Relaxed crystal structures

BiScSe3 (P21/m), relaxed in r2SCAN+rVV10:
{"group": "P2_1/m", "cell": {"a": 6.723, "b": 3.975, "c": 10.41, "beta": 100.09}, "sites": [["Bi", "2e", 0.1511, 0.25, 0.1483], ["Sc", "2e", 0.2656, 0.25, 0.5148], ["Se", "2e", 0.5364, 0.25, 0.3467], ["Se", "2e", 0.7367, 0.25, 1.0144], ["Se", "2e", 0.9466, 0.25, 0.6388]]}

BaSc2Bi2O (P4/mmm), relaxed in r2SCAN+rVV10:
{"group": "P4/mmm", "cell": {"a": 4.385, "c": 8.049}, "sites": [["Ba", "1a", 0, 0, 0], ["Sc", "2e", 0, 0.5, 0.5], ["Bi", "2h", 0.5, 0.5, 0.2387], ["O", "1b", 0, 0, 0.5]]}

Bi2ScS4Br (C2/m), relaxed in r2SCAN+rVV10:
{"group": "C2/m", "cell": {"a": 12.499, "b": 3.859, "c": 8.808, "beta": 115.72}, "sites": [["Bi", "4i", 0.2134, 0, 0.7383], ["Sc", "2a", 0, 0, 0], ["S", "4i", 0.1585, 0, 0.3097], ["S", "4i", 0.3819, 0, 0.0575], ["Br", "2d", 0, 0.5, 0.5]]}

Bi2ScS4Br (Pnma), relaxed in r2SCAN+rVV10:
{"group": "Pnma", "cell": {"a": 22.367, "b": 3.856, "c": 9.461}, "sites": [["Sc", "4c", 0.12, 0.25, 0.8319], ["S", "4c", 0.1911, 0.25, 0.041], ["S", "4c", 0.0328, 0.25, 0.6524], ["S", "4c", 0.1797, 0.75, 0.7174], ["S", "4c", 0.0633, 0.75, 0.9669], ["Bi", "4c", 0.2566, 0.75, 0.9269], ["Bi", "4c", 0.9736, 0.75, 0.7856], ["Br", "4c", 0.1365, 0.75, 0.3445]]}

BiSc3S6 (Fdd2), relaxed in r2SCAN+rVV10:
{"group": "Fdd2", "cell": {"a": 10.607, "b": 7.42, "c": 22.991}, "sites": [["Bi", "8a", 0, 0, 0.0833], ["Sc", "8a", 0, 0, 0.9194], ["Sc", "8a", 0, 0, 0.255], ["Sc", "8a", 0, 0, 0.7524], ["S", "16b", -0.0007, 0.249, 0.9978], ["S", "16b", 0.9892, 0.2602, 0.3326], ["S", "16b", 0.9898, 0.2534, 0.6783]]}

Bi2ScS4Br (P21/m), relaxed in r2SCAN+rVV10:
{"group": "P2_1/m", "cell": {"a": 22.168, "b": 3.857, "c": 9.76, "beta": 89.45}, "sites": [["Sc", "2e", 0.1227, 0.25, 0.8353], ["S", "2e", 0.193, 0.25, 0.0426], ["S", "2e", 0.0356, 0.25, 0.6625], ["S", "2e", 0.1842, 0.75, 0.7277], ["S", "2e", 0.0646, 0.75, 0.9682], ["Bi", "2e", 0.2606, 0.75, 0.9256], ["Bi", "2e", 0.9753, 0.75, 0.7925], ["Br", "2e", 0.1313, 0.75, 0.3553], ["Sc", "2e", 0.3867, 0.75, 0.3013], ["S", "2e", 0.299, 0.75, 0.4736], ["S", "2e", 0.4864, 0.75, 0.1583], ["S", "2e", 0.3391, 0.25, 0.1668], ["S", "2e", 0.4356, 0.25, 0.4514], ["Bi", "2e", 0.2434, 0.25, 0.3387], ["Bi", "2e", 0.5355, 0.25, 0.3056], ["Br", "2e", 0.3439, 0.25, 0.7727]]}
